Relaxed crystal structures

La2Bi2Ti3O12 (I4/mmm), relaxed in r2SCAN:
{"group": "I4/mmm", "cell": {"a": 3.824, "c": 32.897}, "sites": [["La", "4e", 0, 0, 0.4342], ["Bi", "4e", 0, 0, 0.2883], ["Ti", "2a", 0, 0, 0], ["Ti", "4e", 0, 0, 0.1293], ["O", "4c", 0, 0.5, 0], ["O", "4d", 0, 0.5, 0.25], ["O", "4e", 0, 0, 0.0588], ["O", "4e", 0, 0, 0.183], ["O", "8g", 0, 0.5, 0.1164]]}

La2Bi2Ti3O12 (Aea2), relaxed in r2SCAN:
{"group": "Aea2", "cell": {"a": 5.45, "b": 33.118, "c": 5.426}, "sites": [["Ti", "4a", 0, 0, 0], ["Ti", "8b", 0.0002, 0.1281, -0.0018], ["La", "8b", -0.0009, 0.4346, 0.9997], ["Bi", "8b", 0.0238, 0.2885, 0.9336], ["O", "8b", 0.2498, 0.9912, 0.251], ["O", "8b", 0.2393, 0.2498, 0.2097], ["O", "8b", 0.0592, 0.0575, 0.0009], ["O", "8b", 0.9444, 0.1806, 0.0091], ["O", "8b", 0.2478, 0.1211, 0.252], ["O", "8b", 0.7488, 0.1106, 0.2508]]}

La2Bi2Ti3O12 (Pc), relaxed in r2SCAN:
{"group": "Pc", "cell": {"a": 16.87, "b": 5.41, "c": 5.401, "beta": 99.12}, "sites": [["Ti", "2a", 0, 0.7502, 0], ["Ti", "2a", 0.257, 0.7477, 0.1288], ["Ti", "2a", 0.743, 0.7524, 0.867], ["La", "2a", 0.8687, 0.7453, 0.4292], ["La", "2a", 0.1312, 0.7546, 0.57], ["Bi", "2a", 0.5768, 0.7702, 0.2241], ["Bi", "2a", 0.4231, 0.7298, 0.6479], ["O", "2a", 0.9915, 0.057, 0.1879], ["O", "2a", 0.0085, 0.5569, 0.3106], ["O", "2a", 0.4997, 0.9913, 0.4608], ["O", "2a", 0.5003, 0.5086, 0.9611], ["O", "2a", 0.115, 0.7851, 0.0541], ["O", "2a", 0.885, 0.7151, 0.9447], ["O", "2a", 0.3623, 0.7039, 0.1902], ["O", "2a", 0.6377, 0.796, 0.8261], ["O", "2a", 0.2388, 0.9938, 0.377], ["O", "2a", 0.7612, 0.4962, 0.1234], ["O", "2a", 0.2244, 0.4969, 0.3621], ["O", "2a", 0.7755, -0.0023, 0.1381]]}

SrTiO3 (Pm-3m), relaxed in r2SCANh:
{"group": "Pm-3m", "cell": {"a": 3.896}, "sites": [["Sr", "1a", 0, 0, 0], ["Ti", "1b", 0.5, 0.5, 0.5], ["O", "3c", 0, 0.5, 0.5]]}
